Relaxed point defects in Ga6Te5Se (P-1)

Each is one defect in a periodic cell, named by the atoms that it adds and removes. Nearby atoms may have rearranged, and its site needn't be the most stable one. Unless it was free, the lattice is the bulk crystal's, which may come from another functional.

One Se vacancy (Ga24Se3Te20, charge -1, atomic moments summing to 0.6 μB), relaxed in r2SCAN+rVV10:
47
Lattice="7.1456 -7.8684 -0.0139 6.2578 0.6182 10.0472 -4.5198 -7.2183 10.0536" pbc="T T T"
Ga 5.061 -5.328 0.742
Te 6.012 -7.619 1.69
Te 1.766 -2.508 1.775
Ga 2.984 -4.865 1.902
Ga 4.939 -7.361 4.141
Ga 5.803 -3.361 4.12
Te 3.715 -5.015 4.448
Te 8.737 -6.156 5.465
Te -0.212 -6.166 5.636
Te 0.626 -2.249 5.558
Ga 6.619 -7.742 5.826
Ga -1.504 -3.87 6.01
Ga 9.537 -6.408 8.014
Ga 1.492 -2.388 8.085
Ga 0.562 -6.391 8.215
Te 2.748 -4.736 8.219
Se 1.651 -8.686 8.297
Te 5.558 -7.484 8.281
Te 6.503 -3.572 8.313
Se 3.412 -0.792 8.34
Te 4.809 -11.605 8.551
Ga 6.557 -9.761 9.227
Ga 7.493 -5.877 9.217
Ga -1.102 -5.923 9.994
Ga 1.434 -8.635 10.76
Ga 10.374 -8.648 10.798
Ga 2.38 -4.638 10.845
Ga 7.256 -12.156 11.711
Ga -0.73 -7.944 11.718
Se 7.345 -5.846 11.676
Te 2.42 -10.927 11.753
Te 6.182 -9.667 11.828
Te 3.31 -6.969 11.777
Te 4.264 -3.025 11.834
Ga 8.328 -8.114 11.996
Ga 2.201 -6.693 14.241
Te 8.018 -12.26 14.329
Ga 10.224 -10.715 14.268
Te 0.024 -8.221 14.345
Te 9.067 -8.31 14.546
Te 5.099 -9.39 15.592
Ga 2.989 -11.003 15.877
Ga 3.857 -7.038 16.022
Ga 5.966 -9.605 18.112
Te 7.154 -12.014 18.226
Te 3.043 -6.787 18.571
Ga 3.883 -9.167 19.278

One Se vacancy (Ga24Se3Te20, charge -3, atomic moments summing to 0.6 μB), loosely relaxed in r2SCAN+rVV10:
47
Lattice="7.1456 -7.8684 -0.0139 6.2578 0.6182 10.0472 -4.5198 -7.2183 10.0536" pbc="T T T"
Ga 5.101 -5.285 0.759
Te 6.032 -7.605 1.679
Te 1.75 -2.528 1.767
Ga 3.001 -4.837 1.879
Ga 4.972 -7.362 4.136
Ga 5.874 -3.389 4.124
Te 3.751 -5.017 4.431
Te 8.811 -6.201 5.479
Te 0.698 -2.239 5.561
Te -0.223 -6.177 5.711
Ga 6.66 -7.75 5.821
Ga -1.458 -3.836 5.975
Ga 9.592 -6.433 8.035
Ga 1.483 -2.42 8.118
Te 2.687 -4.767 8.219
Se 1.607 -8.638 8.329
Te 5.601 -7.491 8.274
Te 6.561 -3.618 8.297
Se 3.426 -0.831 8.349
Te 4.722 -11.535 8.427
Ga 0.396 -6.355 8.385
Ga 6.526 -9.816 9.229
Ga 7.541 -5.908 9.213
Ga -1.366 -5.869 10.176
Ga 10.425 -8.691 10.804
Ga 1.304 -8.627 10.833
Ga 2.285 -4.557 10.874
Ga 7.131 -12.237 11.747
Te 3.289 -6.946 11.693
Se 7.42 -5.881 11.668
Te 2.49 -10.933 11.766
Te 6.205 -9.626 11.83
Ga -0.829 -7.794 11.805
Te 4.344 -3.053 11.793
Ga 8.369 -8.16 11.981
Ga 2.242 -6.713 14.138
Ga 10.314 -10.736 14.222
Te 8.105 -12.256 14.327
Te 0.096 -8.278 14.386
Te 9.123 -8.329 14.53
Te 5.144 -9.397 15.584
Ga 3.062 -11.04 15.866
Ga 3.831 -7.06 15.944
Ga 5.953 -9.532 18.135
Te 7.149 -11.966 18.234
Te 2.814 -6.841 18.379
Ga 3.845 -9.074 19.26

One interstitial Ga atom (Ga25Se4Te20, charge +3), relaxed in r2SCAN+rVV10:
49
Lattice="7.1456 -7.8684 -0.0139 6.2578 0.6182 10.0472 -4.5198 -7.2183 10.0536" pbc="T T T"
Ga 5.067 -5.204 0.769
Te 2.122 -2.553 1.609
Te 5.912 -7.661 1.914
Ga 2.985 -5.088 2.047
Ga -0.11 -2.087 2.863
Ga 5.849 -3.41 4.207
Ga 4.755 -7.31 4.368
Te 3.648 -4.926 4.56
Te -0.176 -6.111 5.538
Te 0.461 -2.165 5.516
Te 8.732 -6.215 5.555
Ga -1.575 -3.886 5.946
Ga 6.52 -7.608 5.959
Ga 0.577 -6.387 8.079
Ga 9.489 -6.403 8.1
Te 2.719 -4.73 8.273
Te 6.467 -3.57 8.325
Ga 1.504 -2.371 8.259
Te 4.616 -11.458 8.397
Se 1.627 -8.633 8.355
Se 10.533 -8.645 8.433
Te 5.504 -7.426 8.407
Ga 6.439 -9.745 9.189
Ga -1.454 -5.864 9.294
Ga 7.466 -5.834 9.308
Ga 1.473 -8.606 10.798
Ga 10.206 -8.551 10.874
Ga 2.256 -4.843 10.859
Se -1.653 -5.799 11.748
Te 2.412 -10.886 11.796
Te 6.158 -9.721 11.817
Te 3.385 -7 11.806
Se 7.216 -5.787 11.774
Te 4.088 -2.941 11.948
Ga 7.369 -12.058 12.063
Ga 8.19 -8.048 12.115
Ga -0.458 -7.91 12.089
Ga 2.277 -6.723 14.272
Ga 10.071 -10.635 14.399
Te 8.046 -12.315 14.579
Te 0.131 -8.275 14.626
Te 8.896 -8.267 14.671
Te 5.181 -9.472 15.544
Ga 3.043 -11.056 15.916
Ga 3.995 -7.108 15.908
Ga 6.016 -9.621 18.064
Te 7.147 -12.048 18.303
Te 2.882 -6.828 18.354
Ga 3.866 -9.14 19.057

One interstitial Ga atom (Ga25Se4Te20, charge -1), loosely relaxed in r2SCAN+rVV10:
49
Lattice="7.1456 -7.8684 -0.0139 6.2578 0.6182 10.0472 -4.5198 -7.2183 10.0536" pbc="T T T"
Ga 5.129 -5.152 0.802
Te 6.008 -7.537 1.672
Ga 3.017 -4.772 1.934
Te 1.4 -2.684 1.963
Ga 4.974 -7.355 4.147
Ga 5.841 -3.348 4.126
Te 3.748 -5.019 4.489
Te 8.743 -6.144 5.441
Te 0.749 -2.273 5.601
Ga 6.663 -7.783 5.825
Te -0.235 -6.262 5.763
Ga -1.395 -3.864 5.85
Ga 9.558 -6.378 7.95
Ga 1.516 -2.451 8.142
Te 4.682 -11.463 8.311
Se 1.578 -8.709 8.294
Te 5.589 -7.54 8.296
Ga 0.532 -6.504 8.293
Te 2.669 -4.871 8.326
Te 6.467 -3.586 8.327
Se 3.388 -0.775 8.263
Ga 7.506 -5.873 9.114
Ga 6.567 -9.828 9.233
Ga -1.543 -5.886 9.411
Ga 10.315 -8.399 10.667
Ga 1.551 -8.161 10.857
Ga 2.225 -4.906 10.933
Se 7.479 -5.868 11.577
Te 3.898 -2.89 11.593
Ga -0.805 -8.218 11.707
Se 5.284 -13.659 11.813
Te 2.434 -10.71 11.755
Te 6.23 -9.783 11.844
Ga 8.329 -8.171 11.997
Ga 7.283 -12.279 12.052
Te 3.761 -6.684 12.138
Ga 5.742 -4.452 13.055
Ga 10.282 -10.662 14.173
Ga 2.234 -6.702 14.34
Te 0.076 -8.249 14.393
Te 9.086 -8.287 14.537
Te 8.137 -12.224 14.581
Te 5.096 -9.434 15.673
Ga 2.966 -11.01 15.9
Ga 3.826 -7.137 16.091
Ga 5.893 -9.58 18.234
Te 7.133 -11.968 18.287
Te 2.795 -6.893 18.545
Ga 3.837 -9.16 19.5

One interstitial Ga atom (Ga25Se4Te20, charge -3), loosely relaxed in r2SCAN+rVV10:
49
Lattice="7.1456 -7.8684 -0.0139 6.2578 0.6182 10.0472 -4.5198 -7.2183 10.0536" pbc="T T T"
Ga 5.001 -5.38 0.787
Te 6.001 -7.619 1.883
Ga 2.976 -4.866 2.019
Te 1.936 -2.374 2.013
Ga 4.872 -7.374 4.342
Te 3.867 -4.939 4.496
Te 2.706 -8.802 4.87
Te -0.191 -6.108 5.543
Te 8.636 -6.153 5.664
Ga -1.638 -3.766 5.733
Te 0.662 -2.205 5.654
Ga 6.558 -7.764 6.009
Te 5.61 -2.785 7.186
Ga 0.603 -6.35 8.068
Ga 1.42 -2.435 8.176
Se 1.703 -8.603 8.284
Ga 9.334 -6.345 8.26
Te 2.734 -4.774 8.265
Te 4.623 -11.511 8.364
Se 10.351 -8.615 8.524
Te 5.532 -7.598 8.486
Ga 6.489 -9.918 9.332
Ga -1.446 -5.907 9.263
Ga 6.513 -3.651 9.373
Ga 7.315 -5.862 9.504
Ga 1.497 -8.556 10.71
Ga 2.589 -4.644 10.921
Ga 10.473 -8.802 11.009
Te 4.77 -3.159 11.392
Te 2.452 -10.92 11.487
Se -1.48 -5.778 11.719
Te 3.432 -7.002 11.818
Ga -0.495 -8.009 11.942
Te 6.276 -9.795 11.966
Se 7.486 -6.019 11.966
Ga 7.639 -12.086 12.124
Ga 8.483 -8.286 12.329
Ga 1.514 -10.642 13.944
Ga 10.101 -10.569 13.881
Ga 2.354 -6.731 14.294
Te 0.256 -8.291 14.416
Te 8.095 -12.387 14.701
Te 5.274 -9.479 15.685
Ga 3.039 -10.933 15.776
Ga 4.028 -7.147 15.979
Te 7.087 -12.125 18.304
Ga 5.996 -9.601 18.284
Te 2.973 -6.979 18.434
Ga 3.866 -9.332 19.462

One interstitial Ga atom (Ga25Se4Te20, charge +2, atomic moments summing to 0.7 μB), loosely relaxed in r2SCAN+rVV10:
49
Lattice="7.1456 -7.8684 -0.0139 6.2578 0.6182 10.0472 -4.5198 -7.2183 10.0536" pbc="T T T"
Ga 5.072 -5.254 0.816
Te 1.876 -2.499 1.721
Te 5.888 -7.617 1.79
Ga 2.981 -4.942 2.012
Ga 8.387 -7.903 3.246
Ga 5.826 -3.411 4.191
Ga 4.865 -7.339 4.29
Te 3.688 -4.976 4.549
Te -0.157 -6.155 5.486
Te 8.725 -6.124 5.621
Te 0.701 -2.167 5.571
Ga -1.412 -3.825 5.867
Ga 6.567 -7.71 5.974
Ga 0.627 -6.426 8.013
Ga 1.497 -2.371 8.119
Ga 9.552 -6.413 8.173
Te 4.687 -11.446 8.33
Se 1.667 -8.669 8.305
Te 2.7 -4.758 8.256
Se 10.552 -8.663 8.399
Te 5.547 -7.47 8.41
Te 6.481 -3.562 8.377
Ga 6.539 -9.786 9.241
Ga -1.449 -5.883 9.169
Ga 7.47 -5.849 9.309
Ga 1.589 -8.657 10.757
Ga 10.289 -8.722 10.842
Ga 2.381 -4.737 10.862
Se -1.516 -5.906 11.658
Te 2.473 -10.941 11.822
Te 3.397 -6.997 11.775
Se 7.302 -5.833 11.77
Te 4.225 -3.065 11.802
Te 6.208 -9.736 11.853
Ga -0.445 -8.161 11.937
Ga 7.466 -12.075 12.036
Ga 8.294 -8.082 12.091
Ga 10.279 -10.665 14.241
Ga 2.27 -6.731 14.221
Te 0.106 -8.266 14.539
Te 8.17 -12.272 14.572
Te 9.033 -8.325 14.621
Te 5.181 -9.473 15.575
Ga 3.975 -7.118 15.881
Ga 2.989 -10.954 15.956
Ga 6.004 -9.622 18.097
Te 7.169 -12.02 18.322
Te 2.873 -6.86 18.33
Ga 3.898 -9.127 19.196

One interstitial Te atom (Ga24Se4Te21, charge +2), loosely relaxed in r2SCAN+rVV10:
49
Lattice="7.1456 -7.8684 -0.0139 6.2578 0.6182 10.0472 -4.5198 -7.2183 10.0536" pbc="T T T"
Ga 5.15 -5.295 0.783
Te 6.055 -7.612 1.711
Te 1.744 -2.484 1.811
Ga 3.112 -4.743 1.959
Ga 4.987 -7.35 4.176
Ga 5.841 -3.406 4.204
Te 3.728 -5.033 4.51
Te 8.769 -6.158 5.471
Te 0.751 -2.208 5.58
Te -0.159 -6.269 5.775
Ga 6.654 -7.735 5.866
Ga -1.321 -3.825 5.919
Ga 9.573 -6.334 7.981
Ga 1.492 -2.365 8.118
Te 4.676 -11.431 8.319
Se 10.53 -8.595 8.312
Te 5.544 -7.482 8.307
Ga 0.623 -6.426 8.34
Te 2.692 -4.763 8.259
Te 6.465 -3.53 8.314
Se 1.615 -8.67 8.408
Ga 7.462 -5.829 9.096
Ga 6.55 -9.756 9.231
Ga -1.547 -5.863 9.332
Ga 10.303 -8.3 10.705
Ga 2.074 -4.828 10.816
Ga 1.36 -8.624 10.859
Se 7.508 -5.82 11.632
Te 3.81 -2.931 11.586
Se 5.324 -13.701 11.769
Te 2.443 -10.862 11.81
Te 3.248 -6.985 11.765
Te 6.133 -9.701 11.851
Ga 7.219 -12.143 12.049
Ga -0.681 -8.053 12.047
Ga 8.296 -8.22 12.123
Te 5.627 -4.48 13.138
Ga 10.256 -10.741 14.244
Ga 2.232 -6.751 14.244
Te 8.125 -12.286 14.552
Te 0.085 -8.287 14.594
Te 9.135 -8.337 14.628
Te 5.169 -9.451 15.613
Ga 3.035 -11.022 15.91
Ga 3.888 -7.15 15.953
Ga 5.937 -9.602 18.152
Te 7.177 -11.973 18.279
Te 2.837 -6.861 18.401
Ga 3.858 -9.14 19.303

One interstitial Te atom (Ga24Se4Te21, charge +4), relaxed in r2SCAN+rVV10:
49
Lattice="7.1456 -7.8684 -0.0139 6.2578 0.6182 10.0472 -4.5198 -7.2183 10.0536" pbc="T T T"
Te 2.042 -2.564 1.605
Ga 3.359 -4.923 1.731
Te 6.164 -7.757 1.751
Te 0.722 -4.311 3.566
Ga 4.91 -7.453 4.092
Te 3.802 -5.032 4.43
Te 8.815 -6.238 5.465
Te 0.417 -2.244 5.644
Te -0.353 -6.157 5.704
Ga 6.541 -7.503 5.889
Ga -1.725 -3.857 6.082
Ga 9.584 -6.431 8.012
Te 6.447 -3.591 8.243
Ga 1.473 -2.443 8.192
Se 1.615 -8.643 8.347
Te 5.525 -7.446 8.347
Ga 0.594 -6.387 8.251
Te 2.712 -4.777 8.279
Se 3.373 -0.837 8.381
Te 4.573 -11.435 8.53
Ga 7.514 -5.837 9.133
Ga 6.494 -9.756 9.22
Ga -1.529 -5.876 9.338
Ga 0.917 -12.667 10.74
Ga 1.494 -8.642 10.796
Ga 10.431 -8.595 10.816
Ga 2.304 -4.763 10.903
Se 7.617 -5.827 11.627
Te 2.546 -10.874 11.761
Te 6.215 -9.679 11.833
Te 3.35 -6.993 11.821
Se -1.687 -5.844 11.782
Ga 7.337 -12.096 12.014
Ga -0.49 -7.98 12.049
Te 4.096 -3.051 11.952
Ga 8.373 -8.19 12.089
Ga 1.413 -10.593 14.172
Ga 2.175 -6.715 14.221
Ga 10.074 -10.7 14.363
Te 7.997 -12.311 14.553
Te 0.099 -8.337 14.597
Te 9.018 -8.277 14.638
Te 5.175 -9.466 15.532
Ga 3.08 -11.103 15.88
Ga 3.795 -7.22 15.916
Ga 6.039 -9.673 18.066
Te 7.24 -12.065 18.188
Te 2.837 -6.875 18.4
Ga 3.861 -9.206 19.031

One interstitial Te atom (Ga24Se4Te21, charge -2), relaxed in r2SCAN+rVV10:
49
Lattice="7.1456 -7.8684 -0.0139 6.2578 0.6182 10.0472 -4.5198 -7.2183 10.0536" pbc="T T T"
Ga 5.222 -5.214 0.793
Te 1.796 -2.451 1.746
Te 5.993 -7.573 1.758
Ga 3.112 -4.78 1.955
Ga 4.821 -7.249 4.173
Te 3.243 -5.152 4.522
Te -0.203 -6.238 5.337
Te 0.757 -2.064 5.437
Te 8.706 -6.057 5.48
Ga -1.251 -3.804 5.661
Ga 6.562 -7.607 5.812
Ga 4.391 -2.859 5.952
Ga 0.576 -6.39 7.897
Te 4.777 -11.409 8.042
Ga 9.546 -6.386 7.966
Ga 1.532 -2.323 7.989
Te 2.681 -4.733 8.192
Se 1.687 -8.551 8.332
Se 10.594 -8.615 8.32
Te 5.568 -7.433 8.309
Te 6.615 -3.533 8.416
Ga 6.577 -9.761 9.124
Ga -1.435 -5.808 9.094
Ga 7.557 -5.893 9.227
Ga 1.593 -8.748 10.824
Ga 10.394 -8.606 10.781
Ga 2.336 -4.712 10.819
Te 2.873 -11.018 10.982
Se -1.542 -5.835 11.527
Se 7.464 -5.82 11.649
Te 4.266 -3.052 11.618
Te 6.217 -9.702 11.746
Te 3.317 -6.979 11.811
Ga 7.447 -12.09 11.997
Ga -0.527 -8.127 11.97
Ga 8.358 -8.108 11.973
Ga 10.383 -10.71 14.09
Te 1.905 -10.202 14.164
Ga 2.078 -7.199 14.253
Te 8.313 -12.302 14.493
Te 9.114 -8.395 14.501
Te -0.533 -7.644 14.537
Te 5.399 -9.361 15.639
Ga 3.885 -7.133 15.867
Ga 3.31 -10.904 16.107
Te 7.109 -12 18.243
Ga 6.079 -9.527 18.152
Te 2.866 -6.833 18.366
Ga 3.981 -9.068 19.285

One interstitial Te atom (Ga24Se4Te21, charge -4), loosely relaxed in r2SCAN+rVV10:
49
Lattice="7.1456 -7.8684 -0.0139 6.2578 0.6182 10.0472 -4.5198 -7.2183 10.0536" pbc="T T T"
Ga 4.97 -5.058 0.74
Te 5.92 -7.518 1.638
Te 1.041 -2.814 1.777
Ga 2.811 -4.724 1.885
Ga 2.504 -0.545 3.197
Ga 4.966 -7.319 4.133
Ga 5.854 -3.462 4.13
Te 3.669 -5 4.435
Te -0.054 -6.3 5.502
Te 8.858 -6.172 5.533
Te 0.765 -2.229 5.497
Ga 6.707 -7.733 5.796
Ga -1.326 -3.918 5.841
Ga 7.468 -3.909 5.825
Ga 0.737 -6.702 8.051
Ga 9.623 -6.181 8.089
Te 6.151 -3.742 8.12
Ga 1.529 -2.347 8.065
Te 4.855 -11.646 8.246
Se 2.417 -8.563 8.236
Te 2.655 -4.778 8.226
Se 10.533 -8.557 8.342
Te 5.691 -7.514 8.263
Ga 6.547 -9.877 9.119
Ga 7.494 -5.796 9.193
Ga 8.269 -2.355 9.206
Ga -1.163 -6.783 9.582
Ga 2.143 -8.698 10.609
Ga 10.311 -8.566 10.763
Ga 2.119 -4.79 10.787
Te -0.333 -8.814 11.132
Se 5.175 -13.403 11.534
Te 3.954 -3.09 11.626
Te 6.23 -9.722 11.738
Se 7.294 -5.876 11.665
Te 2.603 -11.016 11.833
Ga 7.201 -12.217 11.941
Te 3.516 -6.839 11.85
Ga 8.299 -8.089 11.968
Ga 10.333 -10.754 14.178
Ga 2.323 -6.69 14.273
Te 8.123 -12.265 14.478
Te 9.138 -8.354 14.507
Te 0.436 -8.357 14.962
Te 4.951 -9.504 15.359
Ga 3.982 -7.121 15.939
Ga 5.967 -9.113 18.066
Te 7.199 -11.803 18.264
Te 2.922 -7.01 18.383

One interstitial Te atom (Ga24Se4Te21, charge +1, atomic moments summing to 0.6 μB), loosely relaxed in r2SCAN+rVV10:
49
Lattice="7.1456 -7.8684 -0.0139 6.2578 0.6182 10.0472 -4.5198 -7.2183 10.0536" pbc="T T T"
Ga 5.197 -5.27 0.781
Te 6.046 -7.62 1.705
Te 1.745 -2.523 1.819
Ga 3.147 -4.776 1.946
Ga 4.969 -7.362 4.182
Ga 5.878 -3.392 4.195
Te 3.769 -5.013 4.506
Te 8.773 -6.167 5.426
Te 0.717 -2.249 5.572
Ga 6.667 -7.762 5.846
Te -0.189 -6.209 5.757
Ga -1.411 -3.829 5.913
Ga 9.608 -6.353 7.925
Ga 1.495 -2.384 8.105
Te 5.6 -7.482 8.303
Ga 0.575 -6.433 8.278
Te 2.681 -4.779 8.297
Te 6.51 -3.577 8.34
Se 3.412 -0.762 8.282
Te 4.68 -11.429 8.382
Se 1.621 -8.658 8.413
Ga 7.558 -5.87 9.11
Ga 6.567 -9.769 9.243
Ga -1.54 -5.872 9.365
Ga 10.308 -8.296 10.649
Ga 2.031 -4.823 10.836
Ga 1.386 -8.592 10.867
Se 7.652 -5.917 11.585
Te 3.644 -2.863 11.727
Se 5.285 -13.736 11.793
Te 2.489 -10.844 11.806
Te 3.26 -6.943 11.801
Te 6.149 -9.698 11.856
Ga -0.686 -8.088 12.035
Ga 7.167 -12.171 12.066
Ga 8.346 -8.258 12.09
Te 5.586 -4.41 12.905
Ga 2.223 -6.714 14.27
Ga 10.139 -10.657 14.369
Te 8.044 -12.286 14.579
Te 0.094 -8.292 14.587
Te 9.033 -8.232 14.629
Te 5.175 -9.433 15.625
Ga 3.053 -11.026 15.92
Ga 3.898 -7.122 15.965
Ga 5.962 -9.601 18.163
Te 7.211 -11.975 18.27
Te 2.839 -6.876 18.418
Ga 3.876 -9.15 19.315

One interstitial Te atom (Ga24Se4Te21, charge +3, atomic moments summing to 0.6 μB), relaxed in r2SCAN+rVV10:
49
Lattice="7.1456 -7.8684 -0.0139 6.2578 0.6182 10.0472 -4.5198 -7.2183 10.0536" pbc="T T T"
Ga 5.386 -5.445 0.701
Te 2.017 -2.585 1.636
Te 6.161 -7.766 1.713
Ga 3.33 -4.94 1.805
Te 0.594 -4.269 3.609
Ga 4.969 -7.449 4.09
Te 3.895 -5.049 4.432
Te 8.834 -6.234 5.468
Te -0.36 -6.164 5.712
Te 0.496 -2.26 5.699
Ga 6.582 -7.562 5.864
Ga -1.713 -3.827 6.043
Ga 9.584 -6.419 8.01
Ga 0.591 -6.389 8.246
Te 6.472 -3.593 8.224
Ga 1.507 -2.458 8.228
Te 5.567 -7.469 8.335
Te 2.721 -4.805 8.269
Se 1.623 -8.638 8.366
Se 3.377 -0.822 8.374
Te 4.583 -11.43 8.509
Ga 6.516 -9.773 9.238
Ga 7.527 -5.833 9.157
Ga -1.53 -5.874 9.342
Ga 1.489 -8.635 10.816
Ga 10.373 -8.558 10.802
Ga 2.235 -4.777 10.874
Te 2.544 -10.882 11.74
Se 7.551 -5.787 11.658
Se 5.414 -13.733 11.773
Te 6.211 -9.677 11.845
Te 3.341 -6.98 11.827
Te 4.001 -3.032 11.825
Ga 7.299 -12.119 12.008
Ga 8.347 -8.133 12.085
Ga -0.518 -8.002 12.053
Ga 1.451 -10.617 14.174
Ga 2.164 -6.74 14.229
Ga 10.099 -10.674 14.289
Te 8.026 -12.307 14.538
Te 0.091 -8.36 14.596
Te 9.043 -8.251 14.624
Te 5.234 -9.447 15.551
Ga 3.127 -11.077 15.856
Ga 3.797 -7.231 15.916
Ga 6.046 -9.667 18.083
Te 7.239 -12.062 18.198
Te 2.842 -6.882 18.403
Ga 3.87 -9.209 19.067

One interstitial Te atom (Ga24Se4Te21, charge -1, atomic moments summing to 0.6 μB), loosely relaxed in r2SCAN+rVV10:
49
Lattice="7.1456 -7.8684 -0.0139 6.2578 0.6182 10.0472 -4.5198 -7.2183 10.0536" pbc="T T T"
Ga 5.154 -5.25 0.796
Te 5.998 -7.577 1.738
Te 1.777 -2.443 1.738
Ga 3.057 -4.782 1.954
Ga 4.85 -7.26 4.165
Te 3.222 -5.192 4.51
Te -0.242 -6.209 5.387
Te 8.765 -6.11 5.447
Te 0.752 -2.103 5.472
Ga -1.306 -3.787 5.704
Ga 6.591 -7.628 5.804
Ga 4.428 -2.982 5.908
Ga 0.567 -6.384 7.932
Ga 9.578 -6.396 7.96
Ga 1.514 -2.322 8.028
Te 4.756 -11.392 8.122
Te 2.673 -4.732 8.201
Se 1.694 -8.556 8.333
Te 5.58 -7.423 8.29
Te 6.662 -3.545 8.321
Se 3.462 -0.768 8.317
Ga -1.451 -5.811 9.127
Ga 6.569 -9.736 9.154
Ga 7.574 -5.894 9.2
Ga 1.545 -8.691 10.808
Ga 10.4 -8.614 10.768
Ga 2.351 -4.697 10.827
Te 2.802 -11.014 11.15
Se -1.565 -5.821 11.558
Se 7.43 -5.814 11.621
Te 4.277 -3.047 11.637
Te 6.228 -9.696 11.771
Te 3.32 -6.974 11.793
Ga 7.443 -12.09 11.986
Ga -0.565 -8.107 11.979
Ga 8.362 -8.085 11.961
Ga 10.364 -10.69 14.096
Te 1.935 -10.209 14.061
Ga 2.112 -7.059 14.23
Te 8.295 -12.281 14.494
Te 9.116 -8.375 14.492
Te -0.454 -7.699 14.556
Te 5.421 -9.35 15.623
Ga 3.886 -7.143 15.875
Ga 3.376 -10.953 16.021
Ga 6.076 -9.526 18.147
Te 7.147 -11.982 18.256
Te 2.859 -6.826 18.355
Ga 3.975 -9.062 19.272

One interstitial Te atom (Ga24Se4Te21, charge -3, atomic moments summing to 0.6 μB), loosely relaxed in r2SCAN+rVV10:
49
Lattice="7.1456 -7.8684 -0.0139 6.2578 0.6182 10.0472 -4.5198 -7.2183 10.0536" pbc="T T T"
Ga 5.019 -5.158 0.776
Te 1.085 -2.797 1.638
Te 5.947 -7.559 1.675
Ga 2.847 -4.727 1.859
Ga 2.522 -0.544 3.266
Ga 4.939 -7.293 4.145
Te 3.715 -4.928 4.412
Te -0.029 -6.188 5.519
Te 8.864 -6.2 5.546
Te 0.709 -2.222 5.478
Ga 6.67 -7.72 5.799
Ga -1.394 -3.872 5.864
Se 1.987 -8.653 8.141
Ga 0.667 -6.496 8.084
Ga 9.562 -6.311 8.112
Te 6.282 -3.723 8.083
Ga 1.496 -2.361 8.054
Te 2.683 -4.772 8.23
Te 4.796 -11.633 8.277
Se 10.541 -8.61 8.342
Te 5.59 -7.542 8.253
Ga 6.511 -9.884 9.142
Ga 7.433 -5.858 9.203
Ga -1.205 -6.672 9.648
Ga 2.077 -8.661 10.574
Ga 10.322 -8.595 10.775
Ga 2.139 -4.769 10.807
Te -0.361 -8.742 11.191
Se 5.133 -13.389 11.622
Te 2.609 -10.976 11.749
Se 7.299 -5.868 11.676
Te 3.992 -3.091 11.678
Te 6.235 -9.724 11.775
Te 3.561 -6.859 11.761
Ga 7.2 -12.222 11.96
Ga 8.305 -8.087 11.971
Ga 1.41 -10.643 14.134
Ga 10.289 -10.722 14.198
Ga 2.407 -6.702 14.211
Te 8.147 -12.31 14.479
Te 9.108 -8.318 14.51
Te 0.52 -8.333 14.951
Te 5.156 -9.472 15.483
Ga 3.059 -11.094 15.815
Ga 4.071 -7.083 15.893
Ga 6.004 -9.538 18.128
Te 7.215 -12.01 18.284
Te 2.949 -6.961 18.322
Ga 3.735 -9.398 19.191

One interstitial Se atom (Ga24Se5Te20, charge +2), relaxed in r2SCAN+rVV10:
49
Lattice="7.1456 -7.8684 -0.0139 6.2578 0.6182 10.0472 -4.5198 -7.2183 10.0536" pbc="T T T"
Ga 5.022 -5.415 0.883
Te 6.03 -7.667 1.805
Te 1.753 -2.516 1.849
Ga 2.874 -4.961 1.925
Ga 5.277 -3.442 4.004
Ga 4.935 -7.411 4.239
Te 3.446 -5.18 4.505
Te -0.162 -6.177 5.599
Te 8.741 -6.176 5.581
Te 0.741 -2.17 5.63
Ga -1.362 -3.814 5.937
Ga 6.583 -7.742 5.966
Te 5.658 -2.612 6.603
Ga 0.644 -6.412 8.139
Ga 9.624 -6.449 8.134
Ga 1.487 -2.38 8.176
Te 2.73 -4.743 8.313
Te 4.701 -11.468 8.389
Te 5.546 -7.481 8.421
Se 10.566 -8.687 8.477
Se 1.804 -8.634 8.457
Se 7.117 -3.763 8.631
Ga 6.552 -9.805 9.319
Ga -1.412 -5.867 9.326
Ga 7.585 -6.139 9.4
Ga 10.351 -8.66 10.934
Ga 1.5 -8.589 10.894
Ga 2.366 -4.704 10.922
Te 3.378 -6.993 11.843
Se 7.231 -5.917 11.788
Se -1.657 -5.832 11.787
Te 4.247 -3.066 11.834
Te 6.189 -9.771 11.922
Ga -0.67 -8.084 11.879
Te 2.329 -10.928 11.996
Ga 7.432 -12.134 12.063
Ga 8.305 -8.152 12.133
Ga 10.34 -10.681 14.287
Ga 2.31 -6.728 14.283
Te -0.008 -8.103 14.525
Te 8.214 -12.276 14.607
Te 9.083 -8.358 14.665
Te 5.382 -9.365 15.694
Ga 3.957 -7.11 16.014
Ga 3.508 -11.009 16.343
Ga 6.167 -9.57 18.25
Te 7.217 -12.023 18.388
Te 2.914 -6.902 18.472
Ga 4.09 -9.071 19.4

One interstitial Se atom (Ga24Se5Te20, charge +4), loosely relaxed in r2SCAN+rVV10:
49
Lattice="7.1456 -7.8684 -0.0139 6.2578 0.6182 10.0472 -4.5198 -7.2183 10.0536" pbc="T T T"
Ga 5.316 -5.47 0.749
Te 2.133 -2.594 1.64
Te 6.212 -7.783 1.705
Ga 3.208 -5.082 1.852
Se 0.865 -3.645 3.738
Ga 4.962 -7.465 4.02
Ga 5.907 -3.411 4.138
Te 3.847 -5.09 4.467
Te 8.836 -6.164 5.492
Te -0.273 -6.132 5.566
Te 0.35 -2.134 5.705
Ga 6.535 -7.357 5.88
Ga -1.716 -3.915 5.992
Ga 9.545 -6.445 8.049
Ga 0.498 -6.401 8.116
Ga 1.541 -2.429 8.226
Te 5.547 -7.432 8.339
Te 2.636 -4.814 8.28
Te 6.426 -3.634 8.279
Se 1.573 -8.636 8.365
Se 3.414 -0.832 8.355
Te 4.585 -11.462 8.456
Ga 6.486 -9.775 9.178
Ga -1.544 -5.9 9.33
Ga 7.528 -5.846 9.27
Ga 1.482 -8.647 10.806
Ga 10.42 -8.621 10.813
Ga 2.319 -4.756 10.909
Se 7.381 -5.799 11.727
Te 2.482 -10.895 11.762
Te 6.251 -9.671 11.784
Te 3.322 -7.007 11.836
Se -1.664 -5.831 11.776
Te 4.139 -3.07 11.825
Ga 7.355 -12.088 12.012
Ga 8.376 -8.055 12.006
Ga -0.473 -7.958 12.097
Ga 10.141 -10.672 14.208
Ga 2.176 -6.718 14.266
Te 8.059 -12.26 14.553
Te 0.095 -8.34 14.633
Te 9.08 -8.276 14.582
Te 5.172 -9.406 15.586
Ga 3.065 -11.038 15.893
Ga 3.856 -7.094 15.945
Ga 6.031 -9.671 18.088
Te 7.201 -12.051 18.238
Te 2.775 -6.845 18.405
Ga 3.786 -9.184 19.001
